Relaxed structures from a DFT study of a Ga dangling bond (backed by two As and one O) near the interface of Al2O3 on cation-terminated In0.5Ga0.5As(001)

They can include metastable forms and reference structures, such as a clean host or a free molecule. Learned potentials proposed many of the starting structures, and made any amorphous part.

A reaction's end (Al58As48Ga28H2In28O98, charge +1, net moment 1 μB), relaxed in r2SCAN:
262
Lattice="11.849 0 0 0 11.7451 0 0.4268 0.5867 31.418" pbc="T T T"
In 0.472 0.116 0.043
In 6.546 5.623 0.008
Ga 9.115 3.133 0.097
O 7.89 10.597 0.128
Ga 2.67 3.307 0.229
In 11.452 6.606 0.265
In 6.148 0.066 0.446
Ga 8.992 9.279 0.839
Ga 2.928 9.176 0.856
As 4.399 4.743 1.511
As 7.667 1.811 1.659
As 10.278 4.717 1.66
As 7.555 7.467 1.74
As 1.698 1.663 1.822
As 1.568 7.47 1.829
As 10.565 10.785 1.881
As 4.444 10.637 2.008
In 0.072 3.223 3.111
In 5.943 3.275 3.07
Ga 9.04 0.37 3.224
Ga 3.129 6.087 3.185
Ga 8.907 6.08 3.242
In 6.024 8.966 3.273
In 0.102 9.121 3.308
Ga 3.027 0.354 3.396
As 1.712 4.638 4.629
As 7.656 10.543 4.623
As 4.482 1.809 4.717
As 10.332 1.849 4.711
As 7.544 4.633 4.691
As 4.358 7.601 4.729
As 10.318 7.582 4.673
As 1.708 10.549 4.792
In 6.059 0.254 6.131
In 0.119 6.132 6.114
Ga 8.981 9.083 6.137
In 11.911 0.319 6.16
Ga 3.061 3.227 6.164
Ga 8.945 3.236 6.189
In 6 6.144 6.169
Ga 3.053 9.086 6.234
As 7.614 1.733 7.643
As 1.693 1.761 7.628
As 4.406 4.686 7.643
As 10.347 4.698 7.616
As 1.674 7.603 7.643
As 7.606 7.634 7.616
As 4.443 10.569 7.638
As 10.329 10.558 7.612
Ga 3.057 0.288 9.099
Ga 8.983 0.269 9.112
In 6.014 3.217 9.109
In 11.932 3.219 9.107
Ga 3.047 6.146 9.109
Ga 8.988 6.171 9.083
In 6.014 9.088 9.123
In 11.913 9.087 9.097
As 7.626 4.71 10.549
As 1.665 10.565 10.542
As 10.351 1.735 10.578
As 4.412 1.757 10.57
As 1.666 4.713 10.568
As 4.422 7.59 10.572
As 10.344 7.604 10.579
As 7.621 10.548 10.578
In 6.054 0.319 12.041
Ga 3.036 3.245 12.012
Ga 8.996 3.248 12.021
Ga 3.007 9.057 11.981
Ga 8.967 9.057 12.047
In 11.942 0.268 12.083
In 6.052 6.159 12.084
In 11.942 6.159 12.102
As 4.397 10.522 13.357
As 1.659 1.837 13.486
As 7.635 1.832 13.492
As 4.418 4.674 13.491
As 10.321 10.502 13.503
As 10.361 4.659 13.554
As 7.657 7.602 13.581
As 1.671 7.664 13.556
Ga 3.08 0.29 14.76
Ga 8.997 0.313 14.903
Ga 3.06 6.141 14.95
In 5.99 9.158 14.906
In 5.977 3.215 15.023
In 11.936 3.233 15.123
Ga 9.024 6.087 15.086
In 11.811 9.01 15.085
As 1.613 10.723 16.21
As 4.509 1.487 16.332
As 7.462 10.788 16.305
As 4.506 7.583 16.387
As 10.377 1.596 16.503
As 7.652 4.561 16.536
As 1.776 4.728 16.492
As 10.389 7.456 16.693
Ga 2.91 9.078 17.415
Ga 8.766 9.139 17.506
Ga 3.082 2.924 17.636
In 6.427 6.466 17.808
In 0.438 0.495 18.036
Ga 8.889 2.834 18.017
O 1.533 8.029 18.148
In 6.096 0.411 18.305
In 0.525 6.206 18.333
O 7.387 8.189 18.391
O 1.631 2.141 18.581
O 7.869 1.507 18.927
O 4.355 3.349 18.936
H 9.657 3.73 19.021
O 2.828 10.046 19.088
O 8.763 10.193 19.119
O 3.38 6.036 19.506
O 4.344 0.721 19.592
Al 1.37 9.009 19.592
O 5.748 10.278 19.669
O 0.752 4.636 19.77
Al 4.594 4.855 19.787
O 6.084 5.85 19.79
Al 7.242 9.321 19.768
O 11.517 9.351 19.829
O 11.686 11.777 19.96
Al 1.175 2.966 20.076
Al 10.213 10.66 20.132
Al 4.059 10.807 20.149
O 11.819 6.97 20.466
Al 4.402 2.262 20.579
Al 8.042 1.486 20.753
O 11.488 2.515 20.813
O 6.302 2.215 20.893
O 2.292 8.334 20.944
Al 3.124 6.827 20.997
O 9.604 0.503 21.117
O 2.628 2.94 21.085
O 7.221 8.227 21.195
Al 0.489 5.525 21.257
Al 11.031 8.353 21.334
O 4.781 4.036 21.37
Al 6.228 6.728 21.364
O 9.614 9.553 21.407
O 8.595 3.109 21.499
Al 11.451 0.865 21.646
O 3.223 10.627 21.798
Al 10.323 3.298 21.942
Al 6.739 3.699 21.909
O 7.372 11.931 21.915
O 2.155 5.672 21.994
O 4.579 6.938 21.983
O 4.334 1.205 22.166
O 10.988 4.919 22.235
O 1.282 0.932 22.385
Al 3.099 4.087 22.436
O 6.957 5.449 22.357
O 9.926 7.401 22.465
Al 8.524 8.563 22.496
O 0.366 9.061 22.516
Al 2.185 9.256 22.47
Al 6.014 1.093 22.611
Al 9.006 11.499 22.81
Al 2.904 12.112 22.818
O 10.889 11.447 23.033
O 11.041 2.314 23.238
O 6.547 2.703 23.357
Al 10.306 6.041 23.492
O 1.634 3.752 23.603
O 2.91 8.103 23.632
O 4.191 4.752 23.696
O 8.579 9.971 23.671
Al 1.079 2.063 23.794
Al 3.837 6.562 23.805
O 7.634 7.692 23.828
Al 11.834 10.228 23.817
O 8.858 1.177 23.948
Al 7.295 5.995 24.047
O 1.82 10.336 24.067
O 8.977 5.18 24.237
O 6.194 0.464 24.374
O 2.829 1.291 24.356
O 11.785 6.366 24.436
Al 7.352 1.784 24.607
Al 1.214 5.111 24.728
O 5.317 6.809 24.728
Al 10.342 1.673 24.892
Al 8.202 8.94 25.096
Al 2.43 8.983 25.097
O 12.12 1.451 25.231
Al 5.069 4.641 25.24
O 6.829 4.781 25.248
O 11.047 9.552 25.235
O 2.663 5.942 25.252
O 6.38 9.542 25.39
O 9.499 7.56 25.551
Al 8.565 4.138 25.705
Al 11.432 7.769 25.704
O 10.264 3.353 25.773
Al 6.1 11.222 25.847
Al 3.72 1.456 25.883
Al 5.424 8.156 25.891
O 4.658 3.018 25.965
O 7.854 2.519 26.078
O 1.273 8.313 26.214
O 3.756 8.753 26.217
O 9.774 0.492 26.265
O 1.065 4.301 26.308
O 4.595 11.794 26.54
O 8.616 9.694 26.697
Al 10.31 10.501 26.697
Al 0.764 1.044 26.841
O 4.564 5.352 26.905
Al 2.65 5.101 27.02
O 11.166 6.562 27.048
O 2.42 1.485 27.123
Al 11.445 3.662 27.082
Al 9.402 6.643 27.053
O 6.595 7.468 27.083
O 12.119 11.17 27.061
O 6.968 12.043 27.201
O 8.757 5.029 27.255
Al 8.484 1.261 27.358
Al 2.624 8.091 27.597
Al 4.889 3.655 27.735
O 11.576 2.068 27.869
O 1.945 6.447 27.984
Al 7.651 8.827 28.034
Al 5.625 6.324 28.125
O 3.134 3.805 28.211
O 10.84 9.444 28.212
Al 5.435 12.093 28.349
Al 12.134 6.201 28.444
O 4.189 7.554 28.41
O 6.079 9.707 28.447
O 4.941 2.083 28.469
O 8.856 2.648 28.546
O 6.302 4.602 28.476
O 8.885 7.452 28.466
Al 12.226 10.415 28.621
Al 8.048 4.203 28.717
O 11.769 4.491 28.683
O 1.974 9.519 28.692
Al 3.107 1.948 28.754
O 9.249 12.029 28.808
O 3.731 11.896 29.147
Al 10.548 1.426 29.213
Al 5.211 8.56 29.431
Al 10.01 8.465 29.458
O 8.452 9.485 29.53
O 6.204 7.107 29.746
O 11.452 7.175 29.679
O 11.754 11.776 29.716
Al 3.038 10.468 29.761
Al 8.087 11.145 29.782
O 6.535 12.021 29.829
O 1.747 2.133 29.921
Al 0.654 3.532 30.013
O 8.347 4.737 30.435
O 10.909 2.676 30.573
O 4.194 9.376 30.589
H 4.154 3.26 30.69
O 1.496 4.647 31.072
O 10.478 8.807 31.182
O 2.15 10.778 31.249

A reaction's end (Al58As48Ga28H2In28O98, charge +1, net moment 1 μB), relaxed in r2SCAN:
262
Lattice="11.849 0 0 0 11.7451 0 0.4268 0.5867 31.418" pbc="T T T"
In 6.554 5.62 0.03
In 0.486 0.105 0.065
Ga 9.123 3.128 0.114
O 7.906 10.593 0.139
Ga 2.686 3.309 0.249
In 11.46 6.595 0.285
In 6.158 0.057 0.459
Ga 2.933 9.165 0.864
Ga 9.002 9.271 0.858
As 4.401 4.744 1.519
As 7.666 1.81 1.663
As 10.276 4.711 1.672
As 7.554 7.469 1.748
As 1.698 1.668 1.829
As 1.569 7.469 1.839
As 10.57 10.782 1.891
As 4.442 10.634 2.008
In 0.067 3.217 3.123
In 5.937 3.267 3.075
Ga 9.037 0.367 3.225
Ga 3.123 6.083 3.192
Ga 8.898 6.077 3.247
In 6.017 8.964 3.28
In 0.099 9.115 3.319
Ga 3.022 0.351 3.395
As 1.702 4.64 4.636
As 7.648 10.545 4.624
As 4.472 1.806 4.72
As 10.32 1.845 4.714
As 7.529 4.634 4.691
As 4.346 7.601 4.729
As 10.307 7.579 4.678
As 1.698 10.554 4.793
In 6.045 0.249 6.125
In 0.102 6.129 6.111
Ga 8.966 9.081 6.128
In 11.896 0.315 6.155
Ga 3.047 3.224 6.155
Ga 8.928 3.235 6.174
In 5.981 6.141 6.16
Ga 3.036 9.087 6.22
As 7.594 1.74 7.636
As 1.671 1.763 7.625
As 4.383 4.688 7.64
As 10.323 4.694 7.611
As 1.654 7.609 7.636
As 7.582 7.635 7.609
As 4.421 10.567 7.632
As 10.308 10.56 7.61
Ga 3.033 0.286 9.071
Ga 8.959 0.276 9.085
In 5.993 3.221 9.086
In 11.903 3.215 9.089
Ga 3.016 6.148 9.083
Ga 8.958 6.168 9.053
In 5.984 9.082 9.099
In 11.892 9.088 9.076
As 4.383 1.763 10.546
As 7.6 4.712 10.546
As 1.637 10.571 10.534
As 10.321 1.736 10.574
As 1.628 4.721 10.554
As 4.387 7.589 10.564
As 10.311 7.604 10.554
As 7.588 10.554 10.551
Ga 2.972 9.058 11.95
In 6.022 0.325 11.99
Ga 2.996 3.242 11.961
Ga 8.966 3.249 12.001
Ga 8.937 9.066 11.987
In 11.912 0.269 12.059
In 6.009 6.155 12.05
In 11.885 6.154 12.065
As 4.352 10.549 13.33
As 1.625 1.849 13.465
As 7.613 1.811 13.475
As 4.372 4.663 13.465
As 7.62 7.618 13.537
As 1.603 7.669 13.534
As 10.276 10.501 13.477
As 10.318 4.665 13.566
Ga 3.03 0.304 14.732
In 6.031 9.251 14.817
Ga 8.987 0.318 14.892
Ga 2.934 6.077 14.869
In 5.909 3.156 14.956
Ga 8.971 6.133 15.039
In 11.918 3.24 15.102
In 11.734 9.008 15.054
As 4.353 7.723 16.162
As 1.501 10.772 16.171
As 4.464 1.47 16.337
As 7.45 10.804 16.327
As 7.688 4.451 16.433
As 10.382 1.605 16.516
As 1.737 4.732 16.518
As 10.294 7.472 16.697
H 6.822 5.326 17.336
Ga 2.776 9.142 17.337
Ga 8.665 9.12 17.544
Ga 3.084 2.938 17.639
In 0.425 0.518 18.051
Ga 8.867 2.779 18.081
In 5.639 7.007 18.198
O 1.534 7.985 18.155
In 6.048 0.396 18.291
In 0.378 6.231 18.282
O 7.247 8.252 18.473
O 1.649 2.142 18.594
O 7.848 1.42 18.947
O 4.367 3.359 18.955
O 2.797 10.038 19.064
O 8.76 10.179 19.158
O 3.711 6.19 19.449
O 4.317 0.718 19.598
Al 1.371 8.971 19.593
O 0.818 4.662 19.736
O 5.699 10.254 19.728
Al 4.734 4.811 19.83
O 6.221 5.832 19.843
O 11.524 9.347 19.836
Al 7.24 9.382 19.859
O 11.7 11.778 19.979
Al 1.202 2.981 20.076
Al 10.23 10.661 20.146
Al 4.015 10.804 20.146
O 11.822 6.976 20.456
Al 4.409 2.236 20.604
Al 8.047 1.449 20.764
O 11.503 2.533 20.797
O 6.318 2.197 20.912
O 2.327 8.311 20.935
Al 3.225 6.844 20.987
O 9.62 0.503 21.13
O 2.656 2.942 21.095
Al 0.529 5.535 21.229
O 7.25 8.246 21.25
Al 11.042 8.354 21.343
O 4.821 4.021 21.402
Al 6.31 6.721 21.436
O 9.638 9.566 21.44
O 8.621 3.101 21.478
Al 11.47 0.875 21.655
O 3.2 10.621 21.79
Al 10.349 3.304 21.942
Al 6.792 3.672 21.936
O 2.23 5.657 21.895
O 7.387 11.894 21.923
O 4.646 6.943 22.01
O 4.352 1.173 22.182
O 11.028 4.926 22.218
O 1.301 0.95 22.389
Al 3.126 4.088 22.447
O 7.005 5.418 22.401
O 9.95 7.396 22.474
Al 8.559 8.565 22.534
O 0.389 9.05 22.519
Al 2.2 9.239 22.467
Al 6.032 1.062 22.632
Al 9.038 11.482 22.823
Al 2.906 12.095 22.839
O 10.92 11.445 23.038
O 11.063 2.316 23.232
O 6.579 2.674 23.371
Al 10.341 6.032 23.494
O 1.65 3.777 23.596
O 2.93 8.092 23.63
O 4.212 4.755 23.709
O 8.608 9.965 23.702
Al 1.104 2.076 23.801
Al 3.87 6.564 23.84
O 7.663 7.679 23.847
Al 11.858 10.222 23.825
O 8.887 1.168 23.946
Al 7.341 5.982 24.085
O 1.849 10.336 24.062
O 9.019 5.168 24.251
O 2.846 1.302 24.363
O 11.814 6.365 24.439
O 6.224 12.184 24.385
Al 7.382 1.758 24.624
Al 1.235 5.114 24.752
O 5.35 6.802 24.755
Al 10.365 1.666 24.902
Al 8.222 8.931 25.125
Al 2.455 8.98 25.099
O 12.144 1.448 25.232
O 11.071 9.547 25.239
Al 5.1 4.632 25.255
O 6.862 4.765 25.267
O 2.686 5.948 25.261
O 6.404 9.529 25.404
O 9.523 7.554 25.569
Al 8.601 4.124 25.724
Al 11.454 7.767 25.719
O 10.298 3.346 25.778
Al 3.739 1.454 25.897
Al 5.449 8.149 25.923
Al 6.118 11.206 25.866
O 4.685 3.01 25.97
O 7.888 2.506 26.082
O 1.297 8.31 26.213
O 3.779 8.752 26.215
O 1.094 4.292 26.317
O 9.795 12.23 26.268
O 4.61 11.786 26.541
O 8.639 9.69 26.714
Al 10.332 10.496 26.711
Al 0.783 1.04 26.847
O 4.587 5.344 26.911
Al 2.677 5.097 27.039
O 2.438 1.484 27.131
Al 11.47 3.657 27.098
Al 9.431 6.636 27.073
O 11.197 6.553 27.057
O 6.633 7.453 27.092
O 12.141 11.164 27.065
O 6.987 12.04 27.206
O 8.788 5.02 27.268
Al 8.507 1.253 27.375
Al 2.646 8.09 27.602
Al 4.912 3.647 27.747
O 11.589 2.059 27.871
O 1.968 6.446 27.99
Al 5.655 6.315 28.138
Al 7.676 8.819 28.053
O 3.159 3.8 28.219
O 10.865 9.438 28.218
O 4.218 7.55 28.398
O 6.096 9.692 28.442
Al 5.456 12.088 28.364
O 4.96 2.074 28.474
O 6.325 4.594 28.478
Al 12.159 6.196 28.463
O 8.912 7.447 28.481
O 8.864 2.642 28.55
Al 0.402 10.409 28.628
Al 8.069 4.198 28.734
O 11.794 4.485 28.692
O 2 9.515 28.689
Al 3.124 1.943 28.77
O 9.275 12.024 28.815
Al 10.58 1.413 29.23
O 3.751 11.889 29.152
Al 5.23 8.552 29.439
Al 10.035 8.463 29.475
O 8.475 9.484 29.537
O 11.477 7.176 29.689
O 11.779 11.768 29.721
O 6.223 7.099 29.753
Al 3.059 10.462 29.769
Al 8.113 11.144 29.798
O 6.557 12.011 29.834
O 1.757 2.125 29.922
Al 0.67 3.527 30.033
O 8.362 4.735 30.444
O 10.923 2.671 30.578
O 4.209 9.365 30.591
H 4.157 3.245 30.702
O 1.516 4.651 31.073
O 10.491 8.802 31.195
O 2.16 10.768 31.247

A reaction's end (Al58As48Ga28H2In28O98, charge +1, net moment 1 μB), relaxed in HSE06:
262
Lattice="11.849 0 0 0 11.7451 0 0.4268 0.5867 31.418" pbc="T T T"
In 6.518 5.624 0.014
In 0.493 0.106 0.051
Ga 9.095 3.127 0.076
O 7.868 10.578 0.12
Ga 2.658 3.299 0.226
In 11.429 6.602 0.264
In 6.146 0.049 0.452
Ga 2.928 9.164 0.836
Ga 8.973 9.266 0.826
As 4.4 4.726 1.519
As 7.657 1.801 1.657
As 10.269 4.704 1.654
As 7.541 7.454 1.746
As 1.691 1.66 1.828
As 1.554 7.468 1.82
As 10.56 10.769 1.868
As 4.444 10.619 2.008
In 0.06 3.217 3.111
In 5.944 3.262 3.073
Ga 9.038 0.36 3.216
Ga 3.119 6.081 3.178
Ga 8.904 6.069 3.24
In 6.02 8.954 3.278
In 0.096 9.114 3.304
Ga 3.025 0.342 3.392
As 1.7 4.633 4.626
As 7.649 10.536 4.622
As 4.482 1.799 4.716
As 10.33 1.837 4.709
As 7.537 4.624 4.691
As 4.356 7.589 4.728
As 10.318 7.575 4.672
As 1.697 10.54 4.789
In 6.056 0.245 6.13
In 0.114 6.126 6.113
Ga 8.978 9.075 6.136
In 11.907 0.311 6.158
Ga 3.055 3.219 6.16
Ga 8.942 3.226 6.188
In 5.996 6.135 6.167
Ga 3.046 9.077 6.231
As 7.605 1.726 7.643
As 1.684 1.754 7.626
As 4.404 4.679 7.641
As 10.346 4.691 7.615
As 1.664 7.595 7.643
As 7.596 7.626 7.614
As 4.442 10.561 7.635
As 10.329 10.553 7.612
Ga 3.053 0.281 9.098
Ga 8.98 0.263 9.113
In 6.01 3.211 9.107
In 11.929 3.214 9.106
Ga 3.044 6.14 9.11
Ga 8.983 6.164 9.083
In 6.011 9.081 9.121
In 11.91 9.082 9.096
As 7.616 4.703 10.549
As 1.657 10.56 10.543
As 10.351 1.731 10.577
As 4.412 1.751 10.568
As 1.657 4.707 10.568
As 4.423 7.587 10.572
As 10.344 7.601 10.577
As 7.612 10.543 10.577
In 6.049 0.314 12.041
Ga 3.032 3.237 12.014
Ga 8.991 3.242 12.023
Ga 3.004 9.053 11.985
Ga 8.962 9.052 12.048
In 11.94 0.266 12.083
In 6.048 6.155 12.083
In 11.94 6.158 12.099
As 4.396 10.523 13.362
As 1.651 1.83 13.492
As 7.625 1.824 13.493
As 4.417 4.67 13.489
As 10.36 4.66 13.549
As 10.321 10.502 13.502
As 7.649 7.598 13.581
As 1.664 7.659 13.557
Ga 3.076 0.286 14.774
Ga 8.992 0.308 14.907
In 5.987 9.157 14.904
In 5.973 3.213 15.02
Ga 3.058 6.135 14.953
In 11.932 3.239 15.115
Ga 9.022 6.084 15.087
In 11.811 9.016 15.08
As 1.603 10.722 16.226
As 4.515 1.489 16.34
As 7.457 10.777 16.312
As 4.507 7.582 16.382
As 10.372 1.61 16.496
As 7.64 4.563 16.533
As 1.768 4.721 16.497
As 10.397 7.455 16.684
Ga 2.906 9.07 17.423
Ga 8.765 9.122 17.509
Ga 3.08 2.92 17.651
In 6.418 6.462 17.812
In 0.42 0.514 18.029
Ga 8.871 2.832 18.021
O 1.534 8.022 18.16
In 6.099 0.403 18.306
In 0.524 6.205 18.335
O 7.384 8.178 18.392
O 1.625 2.14 18.589
O 7.857 1.502 18.934
O 4.35 3.346 18.95
H 9.639 3.736 19.024
O 2.844 10.031 19.093
O 8.771 10.172 19.119
O 3.382 6.029 19.52
O 4.361 0.715 19.598
Al 1.381 9.002 19.601
O 5.759 10.277 19.672
O 0.745 4.633 19.771
Al 4.591 4.848 19.803
O 6.078 5.845 19.789
Al 7.245 9.309 19.767
O 11.536 9.354 19.849
O 11.667 11.781 19.94
Al 1.178 2.967 20.084
Al 10.216 10.649 20.136
Al 4.069 10.804 20.153
O 11.819 6.965 20.463
Al 4.407 2.258 20.588
Al 8.043 1.484 20.761
O 11.493 2.51 20.822
O 6.306 2.216 20.902
O 2.3 8.329 20.95
Al 3.124 6.819 21.007
O 9.602 0.494 21.118
O 2.631 2.941 21.092
O 7.221 8.216 21.193
Al 0.485 5.522 21.257
Al 11.04 8.347 21.338
O 4.783 4.029 21.382
Al 6.228 6.718 21.363
O 9.617 9.534 21.4
O 8.601 3.103 21.5
Al 11.452 0.855 21.637
O 3.224 10.629 21.796
Al 10.327 3.291 21.948
Al 6.744 3.692 21.915
O 7.378 11.939 21.926
O 2.149 5.667 21.996
O 4.582 6.931 21.985
O 4.342 1.197 22.171
O 10.989 4.915 22.238
O 1.282 0.931 22.384
Al 3.097 4.09 22.442
O 6.963 5.443 22.354
O 9.931 7.394 22.466
Al 8.529 8.553 22.492
O 0.375 9.049 22.522
Al 2.191 9.256 22.47
Al 6.02 1.094 22.619
Al 9.015 11.496 22.808
Al 2.904 12.113 22.818
O 10.9 11.435 23.014
O 11.043 2.316 23.247
O 6.561 2.696 23.359
Al 10.31 6.039 23.496
O 1.637 3.751 23.608
O 2.918 8.103 23.627
O 4.189 4.761 23.697
O 8.585 9.963 23.659
Al 1.073 2.064 23.789
Al 3.84 6.565 23.806
O 7.636 7.69 23.828
Al 11.841 10.223 23.809
O 8.878 1.163 23.955
Al 7.309 5.99 24.041
O 1.825 10.331 24.058
O 8.981 5.182 24.241
O 6.209 0.464 24.383
O 2.829 1.288 24.357
O 11.786 6.364 24.439
Al 7.373 1.776 24.6
Al 1.217 5.113 24.726
O 5.312 6.814 24.736
Al 10.343 1.687 24.908
Al 8.208 8.943 25.09
Al 2.434 8.979 25.087
O 12.121 1.464 25.233
Al 5.067 4.665 25.242
O 6.828 4.789 25.242
O 2.663 5.944 25.25
O 11.058 9.559 25.233
O 6.387 9.552 25.399
O 9.507 7.567 25.544
Al 8.565 4.147 25.713
Al 11.435 7.774 25.7
O 10.267 3.365 25.785
Al 3.724 1.474 25.882
Al 5.428 8.165 25.893
Al 6.113 11.233 25.863
O 4.647 3.041 25.966
O 7.867 2.523 26.06
O 1.278 8.317 26.206
O 3.759 8.765 26.206
O 9.782 0.507 26.284
O 1.062 4.316 26.309
O 4.612 11.826 26.546
O 8.628 9.702 26.684
Al 10.319 10.511 26.691
Al 0.769 1.058 26.838
O 4.557 5.369 26.905
Al 2.647 5.114 27.015
O 11.166 6.576 27.049
Al 9.404 6.658 27.048
O 2.423 1.495 27.121
Al 11.449 3.673 27.088
O 6.598 7.479 27.084
O 12.124 11.186 27.056
O 6.979 12.06 27.215
O 8.745 5.052 27.253
Al 8.49 1.29 27.372
Al 2.631 8.103 27.585
Al 4.876 3.677 27.731
O 11.584 2.079 27.874
O 1.949 6.462 27.979
Al 7.664 8.842 28.024
Al 5.622 6.34 28.122
O 3.126 3.821 28.207
O 10.854 9.46 28.206
Al 12.139 6.212 28.439
O 4.194 7.573 28.395
Al 5.44 12.135 28.351
O 4.935 2.112 28.474
O 8.805 2.679 28.533
O 6.285 4.625 28.472
O 8.891 7.47 28.46
O 6.102 9.709 28.453
Al 0.395 10.421 28.606
Al 8.025 4.228 28.714
O 11.774 4.503 28.682
O 1.99 9.538 28.675
Al 3.105 1.967 28.751
O 9.254 12.069 28.834
O 3.74 11.915 29.141
Al 10.596 1.402 29.224
Al 10.02 8.479 29.447
Al 5.221 8.567 29.42
O 8.476 9.511 29.505
O 11.47 7.191 29.675
Al 3.055 10.483 29.745
O 11.782 11.772 29.716
O 6.19 7.107 29.754
Al 8.079 11.16 29.769
O 6.531 12.041 29.834
O 1.745 2.137 29.92
Al 0.65 3.534 30.009
O 8.32 4.748 30.441
O 10.9 2.679 30.559
O 4.2 9.383 30.573
H 4.151 3.256 30.688
O 1.488 4.638 31.076
O 10.459 8.787 31.18
O 2.167 10.783 31.234
